Relaxed surfaces of SiSe (Cmc21)

Miller indices refer to the conventional cell with roughly a = 3.5 Å, b = 13.7 Å, c = 4.0 Å. A slab's termination, or an adsorbate's site, needn't be the most stable one. Unless it was free, the lattice is the bulk crystal's, which may come from another functional.

A (010) slab (4 Se and 4 Si atoms), relaxed in r2SCAN+rVV10:
8
Lattice="3.5063 0 0 0 3.9667 0 0 0 25.147" pbc="T T F"
Se 0 3.271 6.956
Si 1.753 3.036 8.424
Si 1.753 1.053 9.705
Se 0 1.289 11.177
Se 1.753 3.272 13.97
Si 0 3.036 15.442
Si 0 1.053 16.723
Se 1.753 1.288 18.191
